Relaxed point defects in La2Mo3O12 (C2/c)

Each is one defect in a periodic cell, named by the atoms that it adds and removes. Nearby atoms may have rearranged, and its site needn't be the most stable one. Unless it was free, the lattice is the bulk crystal's, which may come from another functional.

Tc in place of one Mo atom (La12Mo17O72Tc, charge +1), loosely relaxed in r2SCAN:
102
Lattice="0 11.9087 0 3.7713 0 -11.4285 -11.3906 5.9543 -0.0007" pbc="T T T"
O 3.166 3.265 -11.001
O -0.651 9.212 -11.005
O -4.443 15.168 -11.003
O -1.378 6.476 -10.948
O -5.176 12.437 -10.934
O 2.416 12.435 -10.949
Mo 0.953 1.545 -10.573
Mo -2.846 7.495 -10.585
Mo -6.644 13.467 -10.588
La -6.665 7.419 -10.402
La 0.924 7.423 -10.401
La -2.864 13.385 -10.387
O -4.324 6.59 -10.305
O 3.276 6.605 -10.3
O -0.525 12.548 -10.299
O 2.405 9.489 -10.064
O -1.386 3.524 -10.04
O -5.203 9.496 -10.038
O -6.378 14.291 -9.051
O 1.229 2.348 -9.027
O -2.576 8.299 -9.044
O -7.219 5.516 -8.942
O 0.409 5.487 -8.948
O -3.428 11.457 -8.936
Mo -0.942 4.459 -8.564
Mo 2.822 10.428 -8.583
Mo -4.774 10.424 -8.548
O -2.29 5.489 -8.175
O 1.458 11.443 -8.202
O -6.95 8.301 -8.095
O 0.642 8.299 -8.113
O -6.13 11.448 -8.15
O -3.183 14.248 -8.091
O -0.525 3.516 -7.074
O -4.33 9.475 -7.077
O -8.141 15.452 -7.095
O -1.423 12.524 -6.853
La 0.886 1.429 -6.773
O -5.182 6.578 -6.836
La -2.84 7.418 -6.761
O -8.985 12.563 -6.801
La -6.649 13.439 -6.797
Mo -6.67 7.479 -6.571
Mo 0.917 7.515 -6.564
Mo -2.904 13.428 -6.564
O -8.18 6.534 -6.193
O -0.511 6.458 -6.163
O -1.279 9.203 -6.157
O -8.91 9.356 -6.152
O -4.376 12.425 -6.185
O -5.094 15.192 -6.154
O -2.54 2.664 -5.272
O -6.352 8.669 -5.309
O 1.263 8.664 -5.274
O -3.254 5.423 -5.226
O -7.129 11.355 -5.205
O 0.534 11.384 -5.235
Mo -4.743 4.432 -4.867
Mo -0.92 10.349 -4.867
Tc -8.523 10.376 -4.841
La -1.02 4.448 -4.682
La -4.693 10.404 -4.669
La -8.555 16.398 -4.672
O -6.224 5.34 -4.6
O -2.402 11.255 -4.589
O 1.471 5.344 -4.52
O 0.554 2.452 -4.363
O -7.094 14.308 -4.352
O -3.264 8.367 -4.339
O -8.231 9.508 -3.4
O -4.481 3.612 -3.338
O -0.65 9.55 -3.327
O -5.328 12.341 -3.278
O -9.107 6.418 -3.239
O -1.485 6.388 -3.237
Mo 0.933 1.497 -2.868
Mo -2.839 7.419 -2.858
Mo -6.669 13.377 -2.865
O -4.198 6.398 -2.483
O -8.014 12.322 -2.494
O -0.426 12.386 -2.487
O -1.233 3.588 -2.401
O -5.07 9.555 -2.4
O -8.836 15.51 -2.398
O -10.003 8.403 -1.406
O -2.423 8.367 -1.384
O -6.228 14.309 -1.388
O -7.093 5.313 -1.133
O -10.885 11.273 -1.133
O -3.311 11.262 -1.144
La -4.754 4.478 -1.034
La -0.96 10.445 -1.044
La -8.554 10.459 -0.96
Mo -0.972 4.407 -0.861
Mo -4.788 10.36 -0.858
Mo -8.574 16.321 -0.858
O -10.043 5.431 -0.493
O -2.437 5.422 -0.492
O -6.25 11.385 -0.477
O -10.776 14.599 -0.455
O -3.175 2.693 -0.431
O -6.99 8.65 -0.438

Tc in place of one Mo atom (La12Mo17O72Tc, charge -1, atomic moments summing to 1.8 μB), loosely relaxed in r2SCAN:
102
Lattice="0 11.9087 0 3.7713 0 -11.4285 -11.3906 5.9543 -0.0007" pbc="T T T"
O 3.153 3.281 -10.989
O -0.646 9.225 -10.986
O 2.428 12.431 -10.956
O -4.44 15.18 -10.984
O -1.382 6.486 -10.932
O -5.177 12.435 -10.932
Mo 0.951 1.529 -10.587
Mo -2.854 7.493 -10.56
Mo -6.654 13.434 -10.572
La -6.669 7.426 -10.409
La 0.925 7.428 -10.387
La -2.875 13.377 -10.399
O -4.331 6.58 -10.287
O 3.253 6.574 -10.297
O -0.533 12.54 -10.298
O -1.406 3.544 -10.073
O 2.4 9.476 -10.057
O -5.185 9.474 -10.041
O 1.219 2.352 -9.063
O -7.177 5.467 -8.982
O 0.361 5.511 -8.951
O -2.594 8.313 -9.023
O -3.383 11.449 -8.964
O -6.396 14.259 -9.042
Mo -0.998 4.48 -8.583
Mo -4.749 10.435 -8.58
Mo -8.542 16.372 -8.581
O -2.356 5.505 -8.194
O -7.006 8.291 -8.152
O -6.1 11.473 -8.215
O 1.509 11.471 -8.215
O 0.616 8.32 -8.111
O -3.146 14.279 -8.125
O -0.56 3.525 -7.127
O -4.352 9.518 -7.079
O -8.132 15.443 -7.091
O -8.989 12.557 -6.952
La 0.927 1.478 -6.752
O -1.428 12.569 -6.813
O -5.289 6.805 -6.681
La -2.893 7.432 -6.727
La -6.672 13.357 -6.719
Mo 0.922 7.467 -6.597
Mo -2.892 13.502 -6.56
Mo -6.82 7.648 -6.524
O -8.815 9.021 -6.262
O -8.13 6.431 -6.202
O -0.58 6.5 -6.23
O -4.336 12.456 -6.188
O -5.048 15.139 -6.152
O -1.326 9.24 -6.134
O -2.513 2.742 -5.28
O 1.292 8.598 -5.297
O -3.294 5.447 -5.241
O -6.476 8.827 -5.204
O -7.023 11.45 -5.223
O 0.542 11.355 -5.243
Tc -8.371 10.192 -4.935
Mo -4.7 4.374 -4.846
O 1.404 5.107 -4.777
Mo -0.939 10.373 -4.847
La -0.798 4.518 -4.686
La -4.773 10.479 -4.674
La -8.548 16.365 -4.685
O -6.196 5.244 -4.573
O -2.405 11.286 -4.54
O 0.496 2.346 -4.359
O -3.296 8.389 -4.33
O -7.062 14.348 -4.331
O -4.412 3.586 -3.293
O -0.652 9.542 -3.319
O -9.064 6.395 -3.235
O -1.507 6.423 -3.245
O -8.384 9.549 -3.247
O -5.29 12.373 -3.198
Mo -10.416 7.432 -2.859
Mo -2.863 7.443 -2.858
Mo -6.654 13.402 -2.848
O -4.219 6.416 -2.475
O -0.369 12.34 -2.481
O -8.015 12.401 -2.45
O -1.213 3.601 -2.381
O -5.052 9.564 -2.381
O -8.829 15.495 -2.387
O -2.434 8.379 -1.373
O -6.23 14.349 -1.367
O -10.032 8.344 -1.342
O -7.088 5.321 -1.125
La -8.557 10.42 -1.097
O -10.893 11.296 -1.127
O -3.286 11.272 -1.125
La -4.746 4.483 -1.042
La -0.947 10.427 -1.037
Mo -0.975 4.424 -0.851
Mo -8.563 16.315 -0.853
Mo -4.773 10.374 -0.847
O -10.034 5.41 -0.488
O -2.459 5.429 -0.495
O -6.239 11.384 -0.485
O -3.181 2.676 -0.446
O -6.98 8.63 -0.423
O -10.78 14.578 -0.437

Tc in place of one Mo atom (La12Mo17O72Tc, charge -3), loosely relaxed in r2SCAN:
102
Lattice="0 11.9087 0 3.7713 0 -11.4285 -11.3906 5.9543 -0.0007" pbc="T T T"
O 3.139 3.338 -10.973
O -0.638 9.194 -10.956
O -5.178 12.438 -10.961
O 2.42 12.449 -10.982
O -4.463 15.148 -10.991
O -1.399 6.49 -10.882
Mo 0.929 1.519 -10.597
Mo -6.665 13.439 -10.602
Mo -2.848 7.53 -10.547
La -6.668 7.468 -10.443
La -2.901 13.345 -10.404
O -4.324 6.614 -10.298
O 3.249 6.575 -10.315
O -0.548 12.52 -10.296
O -1.51 3.48 -10.131
La 0.912 7.405 -10.121
O -5.148 9.488 -10.059
O 2.381 9.467 -9.987
O 1.191 2.359 -9.088
O -6.396 14.257 -9.076
O 0.293 5.298 -8.994
O -7.155 5.498 -9.023
O -2.619 8.364 -9.012
O -3.351 11.442 -8.945
Mo -1.116 4.372 -8.594
Mo -4.731 10.429 -8.576
Mo -8.52 16.419 -8.569
O -6.069 11.484 -8.252
O -2.41 5.485 -8.222
O -6.919 8.309 -8.18
O 1.504 11.501 -8.242
O -3.078 14.276 -8.112
O 0.458 7.854 -7.927
O -8.808 12.53 -7.223
O -0.647 3.457 -7.119
O -4.38 9.54 -7.05
O -8.104 15.519 -7.071
La 0.965 1.519 -6.738
La -2.804 7.444 -6.705
O -1.428 12.509 -6.715
La -6.72 13.34 -6.705
O -5.23 6.897 -6.564
Mo -6.822 7.65 -6.543
Mo -2.88 13.491 -6.53
Mo 1.058 7.013 -6.359
O -8.784 9.076 -6.367
O -8.12 6.421 -6.274
O -4.329 12.462 -6.202
O -0.772 6.435 -6.081
O -1.43 9.406 -6.115
O -5.05 15.161 -6.139
O 1.512 8.339 -5.295
O 0.584 11.35 -5.306
O -2.545 2.723 -5.236
O -3.319 5.427 -5.188
O 1.402 5.419 -5.235
O -6.636 8.846 -5.168
O -6.973 11.511 -5.217
Tc -8.346 10.167 -4.953
Mo -0.991 10.533 -4.864
Mo -4.737 4.376 -4.816
La -0.833 4.517 -4.707
La -4.85 10.488 -4.68
La -8.594 16.383 -4.7
O -6.241 5.243 -4.559
O 0.389 2.373 -4.507
O -2.456 11.401 -4.411
O -3.29 8.375 -4.3
O -7.028 14.382 -4.292
O -8.996 6.583 -3.415
O -0.598 9.647 -3.387
O -4.451 3.594 -3.251
O -8.935 9.502 -3.283
O -1.532 6.385 -3.163
O -5.22 12.398 -3.186
Mo -10.266 7.702 -2.928
Mo -6.632 13.369 -2.865
Mo -2.881 7.441 -2.817
O -7.982 12.318 -2.514
O -0.146 0.587 -2.449
O -1.138 3.612 -2.363
O -4.266 6.446 -2.41
O -5.071 9.557 -2.376
O -8.903 15.554 -2.398
O -2.423 8.444 -1.403
O -6.279 14.318 -1.371
O -9.926 8.365 -1.209
O -7.102 5.309 -1.118
La -8.58 10.394 -1.105
La -0.917 10.512 -1.124
O -3.286 11.248 -1.103
O -10.882 11.354 -1.113
La -4.754 4.497 -1.011
Mo -0.969 4.477 -0.842
Mo -4.767 10.335 -0.827
Mo -8.58 16.308 -0.841
O -3.208 2.663 -0.458
O -2.475 5.437 -0.482
O -6.224 11.363 -0.479
O -10.819 14.601 -0.451
O -10.027 5.393 -0.428
O -6.939 8.646 -0.445

Tc in place of one Mo atom (La12Mo17O72Tc, charge -2, atomic moments summing to 0.9 μB), loosely relaxed in r2SCAN:
102
Lattice="0 11.9087 0 3.7713 0 -11.4285 -11.3906 5.9543 -0.0007" pbc="T T T"
O 3.151 3.337 -10.981
O -0.635 9.198 -10.959
O -5.187 12.432 -10.957
O 2.424 12.443 -10.986
O -4.47 15.138 -10.997
O -1.397 6.491 -10.886
Mo 0.93 1.512 -10.598
Mo -2.849 7.531 -10.55
Mo -6.663 13.44 -10.599
La -6.667 7.467 -10.444
La -2.899 13.344 -10.409
O -4.326 6.619 -10.301
O 3.252 6.576 -10.307
O -0.548 12.516 -10.288
La 0.912 7.399 -10.183
O -1.503 3.489 -10.116
O -5.157 9.487 -10.049
O 2.382 9.458 -9.987
O 1.197 2.352 -9.088
O -6.392 14.255 -9.067
O 0.311 5.326 -8.98
O -7.152 5.494 -9.027
O -2.613 8.357 -9.012
O -3.363 11.442 -8.942
Mo -1.095 4.388 -8.592
Mo -4.733 10.423 -8.568
Mo -8.511 16.411 -8.573
O -2.399 5.486 -8.214
O -6.934 8.317 -8.159
O -6.072 11.472 -8.219
O 1.516 11.491 -8.236
O -3.093 14.25 -8.102
O 0.49 7.876 -7.926
O -8.79 12.498 -7.157
O -0.652 3.449 -7.125
O -8.093 15.513 -7.071
O -4.365 9.529 -7.045
La 0.933 1.493 -6.756
La -2.794 7.443 -6.707
O -1.437 12.486 -6.703
La -6.688 13.371 -6.727
O -5.255 6.876 -6.582
Mo -6.813 7.669 -6.525
Mo -2.888 13.472 -6.525
Mo 1.054 7.045 -6.39
O -8.831 9.084 -6.36
O -8.116 6.455 -6.247
O -4.346 12.453 -6.184
O -0.747 6.434 -6.08
O -1.418 9.403 -6.106
O -5.053 15.167 -6.147
O 1.5 8.343 -5.296
O 0.597 11.351 -5.304
O -2.552 2.712 -5.243
O -3.323 5.435 -5.196
O 1.368 5.384 -5.213
O -6.601 8.883 -5.175
O -7.022 11.488 -5.157
Tc -8.389 10.232 -5.031
Mo -0.976 10.532 -4.859
Mo -4.74 4.381 -4.821
La -0.864 4.503 -4.696
La -4.774 10.476 -4.667
La -8.584 16.378 -4.697
O -6.242 5.248 -4.558
O 0.395 2.37 -4.511
O -2.445 11.397 -4.398
O -3.289 8.378 -4.305
O -7.03 14.37 -4.306
O -8.991 6.581 -3.392
O -0.585 9.647 -3.385
O -4.448 3.596 -3.263
O -8.927 9.551 -3.332
O -1.541 6.387 -3.166
O -5.239 12.384 -3.2
Mo -10.278 7.681 -2.94
Mo -6.632 13.378 -2.862
Mo -2.885 7.443 -2.816
O -0.161 0.586 -2.476
O -7.991 12.35 -2.493
O -1.158 3.612 -2.361
O -4.267 6.449 -2.411
O -5.066 9.554 -2.38
O -8.89 15.552 -2.404
O -2.423 8.437 -1.395
O -6.257 14.324 -1.373
O -9.922 8.367 -1.245
O -7.101 5.305 -1.108
La -8.586 10.4 -1.127
La -0.921 10.502 -1.113
O -3.293 11.25 -1.104
O -10.888 11.356 -1.122
La -4.754 4.494 -1.013
Mo -0.969 4.477 -0.843
Mo -4.772 10.336 -0.829
Mo -8.581 16.307 -0.843
O -3.21 2.659 -0.451
O -2.475 5.44 -0.475
O -6.227 11.363 -0.481
O -10.03 5.398 -0.441
O -6.941 8.653 -0.442
O -10.819 14.6 -0.448

Tc in place of one Mo atom (La32Mo47O192Tc, atomic moments summing to 0.9 μB), loosely relaxed in r2SCAN:
272
Lattice="-11.4162 0 -11.4294 3.7713 -11.9087 -11.4285 -3.7713 -11.9087 11.4285" pbc="T T T"
O -7.237 -12.363 -20.378
O -8.163 -14.328 -18.516
O -5.222 -11.284 -18.276
Mo -6.709 -10.385 -18.002
O -8.948 -8.524 -17.672
O -8.195 -11.37 -17.623
O -3.288 -12.436 -16.659
O -6.38 -9.233 -16.716
Mo -4.758 -13.446 -16.292
Tc -8.556 -7.504 -16.307
La -8.582 -13.383 -16.103
O -6.24 -12.54 -16.019
O -7.103 -15.435 -15.766
O -4.491 -14.257 -14.754
O -9.106 -11.456 -14.657
O -1.528 -11.452 -14.666
O -8.278 -8.265 -14.749
Mo -6.679 -16.375 -14.284
Mo -10.459 -10.424 -14.289
Mo -2.881 -10.423 -14.285
O -8.032 -17.404 -13.903
O -4.236 -11.451 -13.905
O -8.039 -5.481 -13.896
O -8.866 -14.262 -13.816
O -5.076 -8.306 -13.82
O -10.05 -21.389 -12.805
O -6.252 -15.437 -12.803
O -10.038 -9.478 -12.812
O -2.457 -9.482 -12.804
O -10.914 -18.493 -12.557
O -7.116 -12.544 -12.557
O 0.477 -12.541 -12.558
O -10.915 -6.586 -12.557
La -8.575 -19.333 -12.462
La -4.777 -13.381 -12.461
La -8.573 -7.412 -12.46
Mo -8.596 -13.448 -12.28
Mo -1.003 -13.446 -12.28
Mo -4.802 -7.492 -12.283
O -6.269 -18.389 -11.91
O -10.802 -15.177 -11.858
O -3.208 -15.176 -11.862
O -10.064 -12.434 -11.91
O -2.472 -12.434 -11.911
O -7.006 -9.218 -11.865
O -6.268 -6.476 -11.912
O -10.802 -3.266 -11.861
O -8.237 -14.595 -10.992
O -0.643 -14.593 -10.992
O -4.441 -8.638 -10.996
O -8.236 -2.683 -10.993
O -8.974 -17.337 -10.94
O -5.175 -11.378 -10.948
O 2.418 -11.381 -10.946
O -8.973 -5.423 -10.942
Mo -10.443 -16.324 -10.57
Mo -2.849 -16.324 -10.574
Mo -6.644 -10.366 -10.578
Mo 0.948 -10.368 -10.578
Mo -10.444 -4.411 -10.572
La -10.465 -22.343 -10.399
La -6.669 -16.392 -10.391
La -10.46 -10.437 -10.39
La -2.871 -10.433 -10.391
La -6.665 -4.478 -10.394
O -4.328 -17.229 -10.296
O -8.123 -11.272 -10.299
O -0.531 -11.273 -10.298
O -4.327 -5.321 -10.297
O -8.993 -20.288 -10.051
O -5.193 -14.334 -10.052
O -8.989 -8.376 -10.052
O -1.393 -8.376 -10.052
O -6.375 -21.465 -9.039
O -10.173 -15.514 -9.032
O -2.579 -15.511 -9.037
O -11.005 -12.366 -8.951
O -3.412 -12.365 -8.953
O -6.374 -9.554 -9.04
O 1.217 -9.554 -9.042
O -7.208 -6.409 -8.954
O -10.174 -3.598 -9.035
O -7.213 -18.323 -8.948
Mo -8.566 -19.353 -8.568
Mo -4.766 -13.395 -8.571
Mo 2.825 -13.394 -8.571
Mo -8.562 -7.438 -8.57
Mo -0.966 -7.438 -8.569
O -9.92 -18.326 -8.182
O -2.322 -18.318 -8.189
O -6.118 -12.364 -8.191
O 1.474 -12.362 -8.19
O -9.915 -6.408 -8.189
O -2.319 -6.408 -8.186
O -10.752 -21.473 -8.105
O -6.956 -15.513 -8.102
O 0.64 -15.51 -8.104
O -10.75 -9.555 -8.104
O -3.155 -9.557 -8.104
O -6.953 -3.602 -8.104
O -8.142 -20.297 -7.087
O -11.933 -14.333 -7.087
O -4.34 -14.333 -7.089
O -8.135 -8.378 -7.09
O -0.545 -8.381 -7.089
O -4.337 -2.427 -7.089
La -6.652 -22.348 -6.753
O -12.796 -17.215 -6.814
O -5.206 -17.229 -6.843
O -9 -11.272 -6.844
O -1.401 -11.273 -6.848
La -6.66 -10.435 -6.751
La 0.936 -10.427 -6.754
O -12.798 -5.318 -6.845
O -5.202 -5.32 -6.845
La -10.463 -16.396 -6.739
La -2.865 -16.39 -6.746
La -10.458 -4.483 -6.745
La -2.862 -4.484 -6.744
Mo -6.686 -16.326 -6.564
Mo 0.91 -16.322 -6.566
Mo -10.48 -10.368 -6.566
Mo -2.883 -10.372 -6.567
Mo -6.681 -4.415 -6.567
O -8.155 -17.339 -6.195
O -0.56 -17.333 -6.197
O -11.95 -11.379 -6.196
O -4.353 -11.383 -6.198
O -8.151 -5.426 -6.197
O -0.551 -5.428 -6.185
O -5.094 -20.549 -6.147
O -8.891 -14.596 -6.147
O -1.294 -14.592 -6.149
O -12.687 -8.639 -6.148
O -5.089 -8.642 -6.148
O -8.889 -2.685 -6.15
O -2.529 -21.13 -5.279
O -6.325 -15.178 -5.278
O 1.269 -15.175 -5.279
O -10.121 -9.22 -5.279
O -2.524 -9.227 -5.278
O -6.324 -3.268 -5.279
O -10.846 -18.427 -5.238
O -3.267 -18.388 -5.229
O -7.06 -12.435 -5.232
O 0.537 -12.431 -5.231
O -10.859 -6.479 -5.23
O -3.262 -6.482 -5.23
Mo -4.736 -19.4 -4.86
Mo -8.53 -13.447 -4.862
Mo -0.933 -13.444 -4.863
Mo -12.328 -7.491 -4.86
Mo -4.731 -7.494 -4.86
La -8.563 -19.343 -4.681
La -0.963 -19.332 -4.682
La -12.352 -13.378 -4.679
La -4.756 -13.38 -4.679
La -8.552 -7.424 -4.68
La -0.956 -7.433 -4.675
La -4.752 -1.474 -4.677
O -6.218 -18.5 -4.582
O 1.379 -18.495 -4.582
O -10.009 -12.542 -4.583
O -2.413 -12.54 -4.583
O -6.211 -6.589 -4.583
O 1.372 -6.628 -4.558
O 0.544 -9.491 -4.352
O -7.083 -21.396 -4.34
O -10.881 -15.436 -4.341
O -3.279 -15.435 -4.337
O -7.077 -9.482 -4.339
O -3.279 -3.531 -4.337
O -4.466 -20.214 -3.322
O -8.261 -14.26 -3.324
O -0.664 -14.256 -3.325
O -12.058 -8.304 -3.323
O -4.46 -8.307 -3.323
O -0.669 -2.348 -3.321
O -9.109 -17.409 -3.247
O -1.502 -17.404 -3.237
O -5.298 -11.451 -3.238
O -12.894 -11.448 -3.237
O -9.097 -5.496 -3.238
O -1.5 -5.5 -3.235
Mo -10.454 -16.37 -2.857
Mo -2.855 -16.374 -2.855
Mo -6.651 -10.42 -2.857
Mo -2.853 -4.47 -2.855
O -4.209 -17.403 -2.474
O -8.004 -11.45 -2.476
O -0.401 -11.447 -2.478
O -4.208 -5.498 -2.474
O -1.247 -20.211 -2.39
O -12.637 -14.257 -2.388
O -5.042 -14.26 -2.388
O -8.84 -8.305 -2.39
O -1.239 -8.313 -2.39
O -5.043 -2.352 -2.388
O -10.019 -15.435 -1.374
O -2.428 -15.436 -1.374
O -6.225 -9.483 -1.375
O -2.428 -3.53 -1.374
O -7.094 -18.497 -1.137
O -10.887 -12.54 -1.131
O -3.292 -12.542 -1.13
O -7.091 -6.587 -1.13
La -4.75 -19.332 -1.033
La -8.545 -13.38 -1.036
La -0.951 -13.38 -1.035
La -4.751 -7.426 -1.034
La -0.955 -1.471 -1.036
Mo -0.977 -19.399 -0.852
Mo -12.366 -13.445 -0.852
Mo -4.771 -13.447 -0.851
Mo -8.57 -7.492 -0.852
Mo -0.975 -7.497 -0.853
O -2.447 -18.387 -0.481
O -13.837 -12.433 -0.482
O -6.241 -12.434 -0.482
O -2.444 -6.485 -0.483
O -3.183 -21.13 -0.437
O -6.977 -15.177 -0.433
O -10.777 -9.221 -0.434
O -3.179 -9.223 -0.435
O -0.619 -20.547 0.435
O -4.413 -14.594 0.437
O -8.211 -8.64 0.435
O -0.613 -8.643 0.435
O -5.151 -17.337 0.485
O -8.946 -11.381 0.483
O -1.35 -11.382 0.483
O -5.151 -5.427 0.484
Mo -6.619 -16.324 0.855
Mo -10.416 -10.369 0.852
Mo -2.82 -10.37 0.853
La -2.846 -16.389 1.039
La -6.641 -10.435 1.037
La -2.848 -4.483 1.033
O -0.507 -17.229 1.137
O -11.896 -11.274 1.131
O -4.299 -11.275 1.132
O -0.506 -5.317 1.134
O -8.961 -14.334 1.375
O -1.37 -14.333 1.378
O -5.165 -8.379 1.376
O -1.372 -2.424 1.377
O -6.348 -15.513 2.393
O -2.551 -9.556 2.389
O -3.383 -18.318 2.48
O -7.181 -12.367 2.476
O -3.386 -6.41 2.476
Mo -8.534 -13.397 2.858
Mo -0.942 -13.396 2.861
Mo -4.74 -7.439 2.858
O -9.887 -12.367 3.237
O -2.295 -12.365 3.24
O -3.128 -15.515 3.33
O -6.929 -9.557 3.325
O -4.315 -8.379 4.339
O -5.179 -11.274 4.583
La -2.839 -10.435 4.679
Mo -2.861 -16.313 4.877
Mo -6.658 -10.369 4.863
O -8.126 -11.384 5.233
O -5.069 -14.593 5.28
O -2.514 -15.159 6.162
O -3.241 -12.428 6.2
Mo -4.705 -13.447 6.568
O -6.185 -12.542 6.846
O -3.257 -9.479 7.09
Mo -2.831 -10.418 8.571
O -4.185 -11.448 8.954

Tc in place of one Mo atom (La12Mo17O72Tc, charge +1), loosely relaxed in HSE06:
102
Lattice="0 11.9087 0 3.7713 0 -11.4285 -11.3906 5.9543 -0.0007" pbc="T T T"
O 3.174 3.252 -11.037
O -1.396 6.486 -10.956
O -0.642 9.2 -11.042
O 2.399 12.445 -10.956
O -4.434 15.158 -11.038
O -5.193 12.449 -10.941
Mo 0.952 1.547 -10.569
Mo -2.846 7.497 -10.579
Mo -6.645 13.47 -10.583
La -6.669 7.414 -10.409
La 0.92 7.418 -10.413
La -2.869 13.381 -10.398
O -4.316 6.61 -10.31
O 3.282 6.625 -10.306
O -0.518 12.569 -10.304
O -1.407 3.533 -10.024
O -5.224 9.507 -10.02
O 2.387 9.5 -10.047
O -6.375 14.263 -9.05
O 1.232 2.318 -9.026
O -7.242 5.507 -8.967
O 0.385 5.477 -8.975
O -2.571 8.27 -9.043
O -3.454 11.451 -8.96
Mo -0.942 4.458 -8.564
Mo 2.822 10.428 -8.582
Mo -4.776 10.426 -8.548
O 1.478 11.433 -8.174
O -2.269 5.478 -8.149
O -6.954 8.273 -8.096
O 0.639 8.27 -8.115
O -6.112 11.437 -8.122
O -3.188 14.22 -8.092
O -0.506 3.525 -7.091
O -4.31 9.489 -7.094
O -8.123 15.462 -7.11
La 0.881 1.423 -6.768
O -5.189 6.599 -6.829
La -2.845 7.416 -6.754
O -1.434 12.544 -6.848
O -8.993 12.59 -6.795
La -6.645 13.441 -6.79
Mo -6.663 7.485 -6.576
Mo 0.916 7.519 -6.568
Mo -2.906 13.433 -6.568
O -8.163 6.548 -6.185
O -0.494 6.468 -6.155
O -4.36 12.435 -6.175
O -1.284 9.189 -6.124
O -8.912 9.346 -6.117
O -5.104 15.182 -6.121
O -2.535 2.675 -5.306
O -6.345 8.683 -5.342
O 1.267 8.679 -5.309
O -3.273 5.413 -5.235
O -7.148 11.346 -5.209
O 0.519 11.375 -5.245
Mo -4.748 4.429 -4.862
Mo -0.917 10.343 -4.864
Tc -8.525 10.375 -4.84
La -1.03 4.447 -4.693
La -4.688 10.405 -4.674
La -8.557 16.401 -4.68
O -6.22 5.321 -4.604
O -2.391 11.232 -4.6
O 1.484 5.328 -4.521
O 0.536 2.443 -4.347
O -3.281 8.357 -4.323
O -7.114 14.296 -4.333
O -8.225 9.535 -3.405
O -4.48 3.64 -3.337
O -9.126 6.43 -3.264
O -1.505 6.397 -3.265
O -0.643 9.578 -3.327
O -5.346 12.351 -3.303
Mo 0.934 1.497 -2.868
Mo -2.838 7.419 -2.859
Mo -6.666 13.372 -2.865
O -4.174 6.405 -2.459
O -7.988 12.325 -2.468
O -0.402 12.396 -2.462
O -1.236 3.616 -2.404
O -5.075 9.584 -2.401
O -8.839 15.538 -2.398
O -9.981 8.393 -1.423
O -2.402 8.356 -1.401
O -6.208 14.298 -1.406
O -7.099 5.294 -1.127
O -3.317 11.242 -1.137
O -10.89 11.251 -1.127
La -4.749 4.482 -1.025
La -0.956 10.448 -1.035
Mo -0.97 4.402 -0.867
Mo -4.787 10.358 -0.864
La -8.549 10.466 -0.937
Mo -8.572 16.318 -0.862
O -10.026 5.42 -0.486
O -2.418 5.41 -0.486
O -6.233 11.373 -0.467
O -3.183 2.703 -0.396
O -6.998 8.661 -0.402
O -10.784 14.61 -0.421

Tc in place of one Mo atom (La12Mo17O72Tc, atomic moments summing to 0.9 μB), relaxed in HSE06:
102
Lattice="0 11.9087 0 3.7713 0 -11.4285 -11.3906 5.9543 -0.0007" pbc="T T T"
O 3.163 3.253 -11.027
O -1.395 6.492 -10.955
O -0.637 9.206 -11.03
O 2.401 12.444 -10.955
O -4.438 15.16 -11.025
O -5.195 12.449 -10.944
Mo 0.95 1.544 -10.576
Mo -2.845 7.503 -10.574
Mo -6.646 13.459 -10.566
La -6.668 7.421 -10.409
La 0.923 7.421 -10.4
La -2.873 13.378 -10.399
O -4.317 6.616 -10.308
O 3.274 6.616 -10.301
O -0.521 12.565 -10.31
O -1.414 3.538 -10.039
O -5.214 9.497 -10.035
O 2.382 9.498 -10.038
O 1.224 2.324 -9.042
O -7.233 5.495 -8.969
O 0.37 5.481 -8.983
O -2.569 8.279 -9.038
O -3.439 11.444 -8.971
O -6.375 14.236 -9.03
Mo -0.964 4.466 -8.575
Mo -4.769 10.42 -8.568
Mo 2.826 10.424 -8.571
O -2.292 5.49 -8.17
O -6.102 11.436 -8.158
O 1.492 11.441 -8.166
O -6.952 8.266 -8.108
O 0.639 8.269 -8.105
O -3.166 14.228 -8.104
O -0.526 3.536 -7.109
O -4.325 9.485 -7.105
O -8.122 15.452 -7.104
O -5.198 6.597 -6.839
O -9.007 12.583 -6.805
O -1.408 12.564 -6.849
La 0.938 1.477 -6.748
La -2.853 7.418 -6.744
La -6.66 13.372 -6.73
Mo -6.678 7.478 -6.579
Mo 0.908 7.509 -6.558
Mo -2.883 13.442 -6.574
O -8.153 6.505 -6.192
O -0.534 6.485 -6.181
O -8.924 9.326 -6.211
O -4.339 12.437 -6.19
O -1.294 9.199 -6.123
O -5.099 15.165 -6.115
O -2.516 2.683 -5.313
O -6.344 8.638 -5.323
O 1.26 8.673 -5.302
O -3.275 5.412 -5.238
O -7.063 11.335 -5.242
O 0.517 11.376 -5.239
Mo -4.735 4.414 -4.861
Tc -8.529 10.354 -4.873
Mo -0.929 10.357 -4.864
La -0.954 4.472 -4.687
La -4.764 10.428 -4.689
La -8.557 16.394 -4.687
O -6.208 5.306 -4.603
O 1.382 5.26 -4.569
O -2.402 11.24 -4.604
O 0.526 2.404 -4.338
O -3.298 8.359 -4.323
O -7.102 14.326 -4.324
O -4.468 3.634 -3.326
O -9.105 6.414 -3.254
O -1.519 6.411 -3.261
O -8.247 9.623 -3.321
O -0.659 9.587 -3.323
O -5.331 12.374 -3.273
Mo -10.437 7.438 -2.861
Mo -2.852 7.43 -2.858
Mo -6.654 13.401 -2.856
O -4.187 6.412 -2.455
O -0.382 12.38 -2.453
O -1.239 3.619 -2.394
O -5.058 9.583 -2.394
O -7.988 12.392 -2.442
O -8.845 15.537 -2.391
O -9.993 8.373 -1.401
O -2.41 8.361 -1.395
O -6.201 14.324 -1.389
O -7.1 5.293 -1.121
O -3.306 11.246 -1.131
O -10.898 11.252 -1.121
La -4.749 4.483 -1.026
La -0.952 10.44 -1.031
La -8.545 10.455 -1.027
Mo -0.975 4.404 -0.86
Mo -4.777 10.361 -0.86
Mo -8.571 16.315 -0.856
O -10.023 5.416 -0.476
O -2.427 5.413 -0.482
O -6.226 11.373 -0.475
O -3.184 2.698 -0.408
O -6.984 8.661 -0.401
O -10.783 14.611 -0.399
